Relaxed surfaces of Fe5Co (Cmmm)

Miller indices refer to the conventional cell with roughly a = 4.0 Å, b = 12.1 Å, c = 2.9 Å. A slab's termination, or an adsorbate's site, needn't be the most stable one. Unless it was free, the lattice is the bulk crystal's, which may come from another functional.

A (010) slab (2 Co and 10 Fe atoms, net moment 30.7 μB), relaxed in r2SCAN with the first 4 atoms held:
12
Lattice="2.8444 0 0 0 4.0282 0 0 0 24.2515" pbc="T T F"
Fe 0 0 11.132
Fe 1.422 2.014 11.087
Co 1.422 0 13.119
Fe 0 2.014 13.119
Fe 0 0 7.045
Co 1.422 2.014 7.126
Fe 0 2.014 9.044
Fe 1.422 0 9.08
Fe 0 0 15.111
Fe 1.422 2.014 15.153
Fe 1.422 0 17.144
Fe 0 2.014 17.14

A (010) slab (2 Co and 10 Fe atoms, net moment 30.9 μB), relaxed in r2SCAN:
12
Lattice="2.8444 0 0 0 4.0282 0 0 0 24.2535" pbc="T T F"
Fe 1.422 0 7.063
Fe 0 2.014 7.156
Fe 0 0 9.092
Co 1.422 2.014 9.106
Fe 1.422 0 11.129
Fe 0 2.014 11.102
Fe 1.422 2.014 13.125
Fe 0 0 13.152
Co 1.422 0 15.148
Fe 0 2.014 15.162
Fe 0 0 17.097
Fe 1.422 2.014 17.19

A (131) slab (6 Co and 30 Fe atoms, net moment 92.3 μB), relaxed in r2SCAN:
36
Lattice="4.9312 0 0 -0.0046 6.9814 0 0 0 24.2359" pbc="T T F"
Fe 2.451 0.033 7.083
Fe 0.816 2.309 7.058
Fe 3.268 2.393 7.117
Fe 1.651 4.648 7.109
Fe -0.002 6.937 7.093
Co 4.12 4.656 7.172
Fe 1.644 1.2 9.106
Fe 4.111 1.164 9.076
Fe 0.004 3.493 9.097
Co 2.462 3.499 9.102
Fe 0.829 5.84 9.105
Fe 3.288 5.811 9.082
Fe 0.006 0.039 11.123
Fe 2.472 0.004 11.107
Co 0.83 2.341 11.115
Fe 3.297 2.338 11.115
Fe 1.648 4.646 11.105
Fe 4.113 4.679 11.12
Fe 1.652 1.185 13.121
Co 4.12 1.182 13.121
Fe 0.012 3.484 13.113
Fe 2.478 3.519 13.129
Fe 0.832 5.825 13.116
Fe 3.297 5.858 13.131
Fe 0.014 0.03 15.138
Co 2.488 0.024 15.134
Fe 3.306 2.323 15.13
Fe 4.116 4.665 15.131
Fe 0.839 2.359 15.16
Fe 1.657 4.694 15.154
Fe 1.682 1.13 17.119
Fe 0.015 3.567 17.143
Co 0.825 5.848 17.064
Fe 3.294 5.857 17.127
Fe 4.133 1.214 17.178
Fe 2.498 3.49 17.153

A (100) slab (6 Co and 30 Fe atoms, net moment 92.5 μB), relaxed in r2SCAN:
36
Lattice="2.8444 0 0 0 12.0983 0 0 0 24.2105" pbc="T T F"
Fe 1.422 2.033 7.042
Fe 1.422 10.065 7.042
Fe 0 0 7.131
Fe 0 4.087 7.074
Fe 0 8.012 7.074
Co 1.422 6.049 7.169
Co 1.422 0 9.092
Fe 0 1.992 9.064
Fe 1.422 4.012 9.074
Fe 0 6.049 9.095
Fe 1.422 8.086 9.074
Fe 0 10.106 9.064
Fe 0 0 11.106
Fe 1.422 2.029 11.093
Fe 0 4.057 11.101
Co 1.422 6.049 11.106
Fe 0 8.041 11.101
Fe 1.422 10.069 11.093
Co 1.422 0 13.105
Fe 0 1.992 13.11
Fe 1.422 4.02 13.117
Fe 0 6.049 13.105
Fe 1.422 8.078 13.117
Fe 0 10.107 13.11
Fe 0 0 15.115
Fe 1.422 2.037 15.136
Fe 0 4.057 15.146
Co 1.422 6.049 15.119
Fe 0 8.041 15.146
Fe 1.422 10.061 15.136
Co 1.422 0 17.042
Fe 0 1.962 17.137
Fe 0 6.049 17.079
Fe 0 10.136 17.137
Fe 1.422 4.016 17.169
Fe 1.422 8.082 17.169

A (110) slab (6 Co and 30 Fe atoms, net moment 93.9 μB), relaxed in r2SCAN:
36
Lattice="2.8444 0 0 0 12.7513 0 0 0 25.6058" pbc="T T F"
Fe 0 0.06 7.226
Fe 1.422 10.829 7.714
Fe 1.422 4.57 7.768
Fe 0 2.567 8.301
Fe 0 8.861 8.347
Co 1.422 0.671 9.017
Co 1.422 6.996 8.988
Fe 0 5.123 9.606
Fe 0 11.501 9.62
Fe 1.422 3.193 10.241
Fe 1.422 9.569 10.214
Fe 0 1.289 10.93
Fe 0 7.635 10.857
Fe 1.422 5.718 11.539
Fe 1.422 12.105 11.54
Fe 0 3.793 12.172
Fe 0 10.17 12.161
Co 1.422 1.912 12.832
Co 1.422 8.281 12.773
Fe 0 0.024 13.444
Fe 0 6.4 13.434
Fe 1.422 4.475 14.067
Fe 1.422 10.84 14.066
Fe 0 2.558 14.749
Fe 0 8.904 14.676
Fe 1.422 0.624 15.392
Fe 1.422 7 15.365
Fe 0 5.07 15.999
Fe 0 11.443 15.986
Co 1.422 3.197 16.618
Co 1.422 9.523 16.589
Fe 0 1.332 17.259
Fe 0 7.627 17.305
Fe 1.422 5.623 17.838
Fe 1.422 12.115 17.891
Fe 0 10.134 18.379

A (130) slab (4 Co and 20 Fe atoms, net moment 63.5 μB), relaxed in r2SCAN with the first 12 atoms held:
24
Lattice="2.8444 0 0 0 8.5499 0 0 0 24.1471" pbc="T T F"
Fe 0 5.711 9.92
Fe 0 8.54 9.941
Fe 0 2.819 9.962
Co 1.422 1.414 11.366
Fe 1.422 4.275 11.355
Fe 1.422 7.102 11.377
Fe 0 0.008 12.77
Fe 0 2.837 12.791
Fe 0 5.666 12.812
Fe 1.422 1.399 14.227
Co 1.422 4.26 14.216
Fe 1.422 7.122 14.205
Fe 0 2.844 7.106
Fe 0 8.544 7.149
Fe 0 5.688 7.157
Fe 1.422 1.414 8.469
Fe 1.422 4.256 8.477
Co 1.422 7.124 8.478
Fe 0 2.881 15.638
Fe 0 5.673 15.649
Fe 0 8.501 15.735
Fe 1.422 1.519 17.026
Co 1.422 6.99 16.991
Fe 1.422 4.327 17.112

A (001) slab (4 Co and 20 Fe atoms, net moment 63.6 μB), relaxed in r2SCAN with the first 12 atoms held:
24
Lattice="4.0282 0 0 2.0141 6.0491 0 0 0 24.0954" pbc="T T F"
Co 2.014 0 9.914
Fe 4.028 2.032 9.914
Fe 2.014 4.017 9.914
Fe 0 0 11.337
Fe 2.014 1.987 11.337
Fe 4.028 4.062 11.337
Co 2.014 0 12.759
Fe 4.028 2.032 12.759
Fe 2.014 4.017 12.759
Fe 0 0 14.181
Fe 2.014 1.987 14.181
Fe 4.028 4.062 14.181
Fe 4.028 2.049 7.051
Fe 2.014 4 7.051
Co 2.014 0 7.174
Fe 0 0 8.459
Fe 2.014 1.983 8.46
Fe 4.028 4.066 8.46
Fe 4.028 2.02 15.643
Fe 2.014 4.029 15.643
Co 2.014 0 15.651
Fe 0 0 16.959
Fe 2.014 2.018 16.987
Fe 4.028 4.031 16.987

A (021) slab (4 Co and 20 Fe atoms, net moment 63 μB), relaxed in r2SCAN with the first 10 atoms held:
24
Lattice="4.0282 0 0 2.0141 6.6845 0 0 0 24.013" pbc="T T F"
Fe 2.014 4.264 10.066
Fe 2.014 1.82 10.489
Fe 4.028 6.062 10.912
Co 4.028 3.659 11.353
Fe 4.028 1.256 11.795
Fe 2.014 5.498 12.218
Fe 2.014 3.053 12.64
Fe 2.014 0.609 13.063
Fe 4.028 4.851 13.486
Co 4.028 2.448 13.927
Fe 4.028 1.427 7.149
Fe 2.014 5.587 7.571
Fe 2.014 3.064 7.931
Fe 2.014 0.601 8.304
Co 4.028 4.869 8.749
Fe 4.028 2.483 9.234
Fe 4.028 0.027 9.638
Fe 4.028 0.042 14.369
Fe 2.014 4.279 14.794
Fe 2.014 1.873 15.285
Fe 4.028 6.089 15.681
Fe 4.028 3.591 16.062
Co 4.028 1.122 16.379
Fe 2.014 5.386 16.862

A (151) slab (14 Co and 70 Fe atoms, net moment 217.3 μB), relaxed in r2SCAN:
84
Lattice="4.9312 0 0 -1.659 16.7731 0 0 0 25.8715" pbc="T T F"
Fe 1.53 15.054 7.185
Co -0.907 15.164 7.224
Fe 4.051 0.644 7.641
Fe 1.612 0.576 7.668
Fe 3.103 9.008 7.698
Fe 0.632 9.058 7.683
Fe -0.877 11.272 8.128
Fe -0.039 2.946 8.233
Fe 2.442 2.874 8.156
Fe 1.578 11.323 8.214
Fe 3.275 5.159 8.714
Fe 0.005 13.521 8.733
Co 0.799 5.143 8.797
Co 2.478 13.507 8.759
Fe 1.673 7.382 9.234
Fe 4.14 7.413 9.268
Fe 0.801 15.799 9.335
Fe 3.258 15.786 9.304
Fe 0.809 1.297 9.854
Fe 3.276 1.318 9.884
Fe -0.034 9.695 9.877
Fe 2.431 9.673 9.852
Fe 1.635 3.56 10.406
Co 4.09 3.561 10.415
Co 0.815 11.931 10.418
Fe 3.291 11.928 10.412
Fe 0 5.797 10.947
Fe 2.472 5.831 10.969
Fe -0.833 14.203 10.998
Fe 1.635 14.171 10.972
Fe 0.822 8.055 11.519
Fe 2.444 16.457 11.544
Fe 3.288 8.091 11.555
Fe -0.023 16.489 11.567
Fe -0.006 1.956 12.105
Co 2.459 1.96 12.103
Co -0.825 10.33 12.101
Fe 1.641 10.324 12.102
Fe 3.284 4.194 12.646
Fe -0.002 12.572 12.641
Fe 0.819 4.224 12.666
Fe 2.465 12.599 12.664
Fe 1.652 6.481 13.225
Fe 4.117 6.452 13.206
Fe 0.812 14.85 13.207
Fe 3.279 14.876 13.231
Co 0.829 0.346 13.771
Fe 3.295 0.351 13.769
Fe 0.011 8.719 13.766
Co 2.477 8.716 13.769
Fe 1.648 2.584 14.317
Fe 0.833 10.991 14.327
Fe 3.3 10.959 14.305
Fe 4.113 2.621 14.353
Fe 2.464 4.845 14.903
Fe 0.005 4.879 14.925
Fe -0.822 13.246 14.873
Fe 1.642 13.278 14.9
Co 0.845 7.114 15.457
Fe 3.301 7.115 15.466
Fe -0.014 15.521 15.459
Co 2.461 15.517 15.454
Fe 0.039 0.981 15.994
Fe 2.505 1.002 16.02
Fe -0.804 9.379 16.017
Fe 1.66 9.358 15.987
Fe 2.476 11.65 16.536
Fe 0.796 3.262 16.604
Fe 3.262 3.293 16.638
Fe 0.019 11.663 16.568
Co 4.136 5.533 17.075
Co 0.799 13.942 17.113
Fe 3.272 13.927 17.138
Fe 1.661 5.516 17.157
Fe 0.044 7.73 17.638
Fe 2.494 7.801 17.715
Fe 1.699 16.126 17.657
Fe -0.777 16.177 17.744
Fe 4.304 1.618 18.189
Fe 1.833 1.668 18.173
Fe 0.884 10.032 18.23
Fe 3.324 10.099 18.203
Co -0.748 12.285 18.648
Fe 1.747 12.394 18.687

A (111) slab (5 Co and 25 Fe atoms, net moment 78.1 μB), relaxed in r2SCAN with the first 10 atoms held:
30
Lattice="4.9312 0 0 -1.6453 6.1597 0 0 0 24.7915" pbc="T T F"
Co 0.83 4.845 10.876
Fe 3.295 4.845 10.876
Fe 2.475 2.63 11.634
Fe 0.009 2.675 11.642
Fe 1.654 0.417 12.392
Fe 4.12 0.462 12.4
Co -0.811 4.407 13.158
Fe 1.654 4.407 13.158
Fe 0.834 2.192 13.915
Fe 3.3 2.237 13.924
Fe 0.95 3.502 7.139
Fe 3.416 3.634 7.162
Fe 0.027 1.281 7.833
Fe 2.481 1.369 7.784
Fe -0.004 5.302 8.571
Co 2.456 5.305 8.593
Fe -0.8 3.077 9.338
Fe 1.663 3.113 9.363
Fe 0.824 0.896 10.106
Fe 3.285 0.867 10.095
Fe 2.488 0.016 14.696
Fe -1.624 6.144 14.691
Fe -0.001 3.967 15.436
Co 2.473 3.967 15.435
Fe 4.171 1.729 16.227
Fe 1.705 1.777 16.226
Fe 1.646 5.679 16.96
Fe -0.839 5.759 17.018
Co 0.764 3.547 17.563
Fe 3.203 3.5 17.635

A (150) slab (5 Co and 25 Fe atoms, net moment 79.5 μB), relaxed in r2SCAN with the first 12 atoms held:
30
Lattice="2.8444 0 0 0 11.7476 0 0 0 24.14" pbc="T T F"
Fe 1.422 3.111 10.142
Fe 0 7.61 10.476
Co 1.422 0.338 10.847
Fe 0 4.814 11.218
Fe 1.422 9.313 11.552
Fe 0 2.065 11.884
Fe 1.422 6.564 12.217
Fe 0 11.063 12.55
Co 1.422 3.791 12.922
Fe 0 8.268 13.293
Fe 1.422 1.018 13.627
Fe 0 5.518 13.959
Fe 0 9.597 7.127
Fe 1.422 2.29 7.453
Fe 0 6.863 7.813
Fe 1.422 11.392 8.008
Fe 0 4.122 8.349
Co 1.422 8.618 8.756
Fe 0 1.349 9.14
Fe 1.422 5.845 9.448
Fe 0 10.366 9.812
Fe 1.422 10.008 14.298
Fe 0 2.774 14.636
Co 1.422 7.258 15.009
Fe 0 11.735 15.386
Fe 1.422 4.459 15.775
Fe 0 9.01 16.085
Fe 1.422 1.754 16.346
Fe 0 6.29 16.632
Co 1.422 10.743 16.974

A (120) slab (7 Co and 35 Fe atoms, net moment 110.3 μB), relaxed in r2SCAN with the first 16 atoms held:
42
Lattice="2.8444 0 0 0 14.5353 0 0 0 25.8497" pbc="T T F"
Fe 0 1.695 10.949
Fe 1.422 8.925 10.974
Fe 0 4.465 11.524
Co 1.422 11.733 11.524
Fe 1.422 0.006 12.074
Fe 0 7.235 12.099
Fe 0 10.079 12.625
Fe 1.422 2.774 12.65
Co 1.422 5.582 13.2
Fe 0 12.849 13.2
Fe 0 1.084 13.776
Fe 1.422 8.39 13.75
Fe 0 3.928 14.302
Fe 1.422 11.158 14.327
Fe 0 6.698 14.877
Co 1.422 13.966 14.877
Fe 0 11.113 7.164
Fe 1.422 6.831 7.636
Fe 0 13.958 7.658
Fe 0 2.281 8.24
Co 1.422 9.498 8.213
Fe 0 5.027 8.653
Fe 1.422 12.295 8.703
Fe 1.422 0.559 9.25
Fe 0 7.832 9.279
Co 1.422 3.37 9.819
Fe 0 10.607 9.856
Fe 1.422 6.132 10.38
Fe 0 13.396 10.425
Fe 1.422 2.231 15.395
Fe 0 9.489 15.456
Fe 1.422 5.014 16.017
Fe 0 12.315 16.001
Fe 0 0.533 16.57
Co 1.422 7.805 16.561
Fe 0 3.28 17.137
Fe 1.422 10.661 17.196
Fe 0 6.143 17.711
Fe 1.422 13.348 17.681
Co 1.422 1.615 18.114
Fe 0 8.865 18.139
Fe 1.422 4.368 18.73

A (101) slab (9 Co and 45 Fe atoms, net moment 142.3 μB), relaxed in r2SCAN:
54
Lattice="4.9312 0 0 0 12.0983 0 0 0 23.4341" pbc="T T F"
Fe 4.814 0 7.133
Fe 2.281 4 7.091
Fe 4.742 4.139 7.116
Fe 4.742 7.959 7.116
Fe 2.281 8.099 7.091
Co 2.372 0 7.21
Fe 0.856 2.064 8.147
Fe 0.856 10.034 8.147
Fe 3.322 2.002 8.179
Co 0.791 6.049 8.217
Fe 3.239 6.049 8.18
Fe 3.322 10.096 8.179
Fe 1.639 0 9.389
Co 4.109 0 9.386
Fe 4.09 4.028 9.38
Fe 1.623 4.051 9.387
Fe 1.623 8.047 9.387
Fe 4.09 8.07 9.38
Fe 4.927 1.99 10.548
Co 2.448 6.049 10.549
Fe 4.927 10.109 10.548
Fe 2.46 2.03 10.553
Fe 4.912 6.049 10.557
Fe 2.46 10.068 10.553
Co 0.816 0 11.717
Fe 3.281 0 11.717
Fe 0.816 4.012 11.717
Fe 3.281 4.055 11.717
Fe 3.281 8.043 11.717
Fe 0.816 8.086 11.717
Fe 1.636 1.99 12.886
Fe 4.102 2.03 12.881
Fe 1.651 6.049 12.877
Co 4.114 6.049 12.885
Fe 1.636 10.109 12.886
Fe 4.102 10.068 12.881
Co 2.454 0 14.048
Fe 4.923 0 14.045
Fe 0.008 4.051 14.047
Fe 0.008 8.047 14.047
Fe 2.473 4.028 14.054
Fe 2.473 8.07 14.054
Co 0.84 6.049 15.217
Fe 3.241 2.002 15.255
Fe 0.776 2.064 15.288
Fe 3.324 6.049 15.254
Fe 0.776 10.034 15.288
Fe 3.241 10.096 15.255
Co 4.191 0 16.224
Fe 1.749 0 16.301
Fe 4.282 4 16.343
Fe 1.821 4.139 16.318
Fe 1.821 7.959 16.318
Fe 4.282 8.099 16.343

A (041) slab (10 Co and 50 Fe atoms, net moment 157.6 μB), relaxed in r2SCAN:
60
Lattice="4.0282 0 0 0 16.6078 0 0 0 24.5003" pbc="T T F"
Fe 0 16.572 7.255
Fe 0 2.521 7.449
Fe 2.014 10.846 7.522
Fe 0 5 7.817
Fe 2.014 13.369 7.794
Co 2.014 15.686 8.224
Co 0 7.357 8.252
Fe 2.014 1.445 8.402
Fe 0 9.762 8.467
Fe 2.014 3.877 8.718
Fe 0 12.18 8.68
Fe 0 14.632 9.037
Fe 2.014 6.303 9.089
Fe 2.014 8.781 9.382
Fe 0 0.517 9.525
Fe 0 2.971 9.85
Fe 2.014 11.267 9.836
Co 0 5.375 10.178
Co 2.014 13.688 10.155
Fe 0 7.801 10.507
Fe 2.014 16.114 10.542
Fe 0 10.256 10.849
Fe 2.014 1.965 10.883
Fe 2.014 4.409 11.226
Fe 0 12.709 11.189
Fe 2.014 6.857 11.561
Fe 0 15.159 11.554
Fe 0 1.016 11.935
Fe 2.014 9.309 11.908
Co 2.014 11.734 12.239
Co 0 3.435 12.262
Fe 0 5.859 12.592
Fe 2.014 14.152 12.565
Fe 2.014 0.01 12.946
Fe 0 8.311 12.939
Fe 2.014 2.459 13.312
Fe 0 10.76 13.274
Fe 0 13.204 13.617
Fe 2.014 4.913 13.652
Fe 2.014 7.367 13.993
Fe 0 15.663 13.958
Co 0 1.48 14.346
Co 2.014 9.794 14.322
Fe 0 3.902 14.664
Fe 2.014 12.197 14.65
Fe 2.014 14.652 14.975
Fe 0 6.388 15.118
Fe 0 8.865 15.412
Fe 2.014 0.536 15.463
Fe 2.014 2.989 15.821
Fe 0 11.292 15.782
Fe 2.014 5.406 16.034
Fe 0 13.724 16.098
Co 2.014 7.812 16.248
Co 0 16.09 16.276
Fe 0 1.8 16.707
Fe 2.014 10.168 16.684
Fe 0 4.323 16.979
Fe 2.014 12.647 17.051
Fe 2.014 15.204 17.246
